Relaxed surfaces of HfReTa (P4/nmm)

Miller indices refer to the conventional cell with roughly a = 3.3 Å, c = 10.0 Å. A slab's termination, or an adsorbate's site, needn't be the most stable one. Unless it was free, the lattice is the bulk crystal's, which may come from another functional.

A (001) slab (4 Hf, 4 Re and 4 Ta atoms, net moment 0.4 μB), relaxed in RPBE:
12
Lattice="3.2668 0 0 0 3.2668 0 0 0 33.5587" pbc="T T F"
Hf 0.817 0.817 7.564
Re 2.45 2.45 9.124
Ta 0.817 0.817 10.699
Ta 2.45 2.45 12.505
Re 0.817 0.817 14.017
Hf 2.45 2.45 15.697
Hf 0.817 0.817 17.862
Re 2.45 2.45 19.542
Ta 0.817 0.817 21.054
Ta 2.45 2.45 22.86
Re 0.817 0.817 24.435
Hf 2.45 2.45 25.995

A (001) slab with O added as an adsorbate (16 Hf, 1 O, 16 Re and 16 Ta atoms), relaxed in RPBE with the first 24 atoms held:
49
Lattice="6.5336 0 0 0 6.5336 0 0 0 33.5587" pbc="T T F"
Hf 0.817 0.817 6.314
Hf 4.084 0.817 6.314
Hf 0.817 4.084 6.314
Hf 4.084 4.084 6.314
Re 2.45 2.45 7.874
Re 5.717 2.45 7.874
Re 2.45 5.717 7.874
Re 5.717 5.717 7.874
Ta 0.817 0.817 9.449
Ta 4.084 0.817 9.449
Ta 0.817 4.084 9.449
Ta 4.084 4.084 9.449
Ta 2.45 2.45 11.255
Ta 5.717 2.45 11.255
Ta 2.45 5.717 11.255
Ta 5.717 5.717 11.255
Re 0.817 0.817 12.767
Re 4.084 0.817 12.767
Re 0.817 4.084 12.767
Re 4.084 4.084 12.767
Hf 2.45 2.45 14.447
Hf 5.717 2.45 14.447
Hf 2.45 5.717 14.447
Hf 5.717 5.717 14.447
Hf 0.813 0.817 16.609
Hf 4.087 0.817 16.609
Hf 0.814 4.084 16.609
Hf 4.086 4.084 16.609
Re 2.45 2.45 18.296
Re 5.717 2.45 18.291
Re 2.45 5.717 18.296
Re 5.717 5.717 18.291
Ta 0.818 0.817 19.807
Ta 4.082 0.817 19.807
Ta 0.819 4.084 19.805
Ta 4.081 4.084 19.805
Ta 2.45 2.46 21.625
Ta 5.717 2.465 21.589
Ta 2.45 5.707 21.625
Ta 5.717 5.702 21.589
Re 0.824 0.817 23.142
Re 4.076 0.817 23.142
Re 0.826 4.084 23.176
Re 4.074 4.084 23.176
Hf 5.717 2.458 24.655
Hf 5.717 5.709 24.655
Hf 2.45 2.306 24.94
Hf 2.45 5.861 24.94
O 2.45 0.817 26.285

A (001) slab with O added as an adsorbate (16 Hf, 1 O, 16 Re and 16 Ta atoms), relaxed in RPBE with the first 24 atoms held:
49
Lattice="6.5336 0 0 0 6.5336 0 0 0 33.5587" pbc="T T F"
Hf 0.817 0.817 6.314
Hf 4.084 0.817 6.314
Hf 0.817 4.084 6.314
Hf 4.084 4.084 6.314
Re 2.45 2.45 7.874
Re 5.717 2.45 7.874
Re 2.45 5.717 7.874
Re 5.717 5.717 7.874
Ta 0.817 0.817 9.449
Ta 4.084 0.817 9.449
Ta 0.817 4.084 9.449
Ta 4.084 4.084 9.449
Ta 2.45 2.45 11.255
Ta 5.717 2.45 11.255
Ta 2.45 5.717 11.255
Ta 5.717 5.717 11.255
Re 0.817 0.817 12.767
Re 4.084 0.817 12.767
Re 0.817 4.084 12.767
Re 4.084 4.084 12.767
Hf 2.45 2.45 14.447
Hf 5.717 2.45 14.447
Hf 2.45 5.717 14.447
Hf 5.717 5.717 14.447
Hf 0.817 0.817 16.602
Hf 4.084 0.817 16.607
Hf 0.817 4.084 16.607
Hf 4.084 4.084 16.604
Re 2.449 2.449 18.289
Re 5.718 2.449 18.289
Re 2.449 5.718 18.289
Re 5.718 5.718 18.289
Ta 0.817 0.817 19.804
Ta 4.084 0.817 19.803
Ta 0.817 4.084 19.803
Ta 4.084 4.084 19.8
Ta 2.457 2.457 21.602
Ta 5.71 2.457 21.602
Ta 2.457 5.71 21.602
Ta 5.71 5.71 21.602
Re 0.817 0.817 23.071
Re 4.084 0.817 23.195
Re 0.817 4.084 23.195
Re 4.084 4.084 23.197
Hf 2.437 2.437 24.767
Hf 5.731 2.437 24.767
Hf 2.437 5.731 24.767
Hf 5.731 5.731 24.767
O 0.817 0.817 25.346
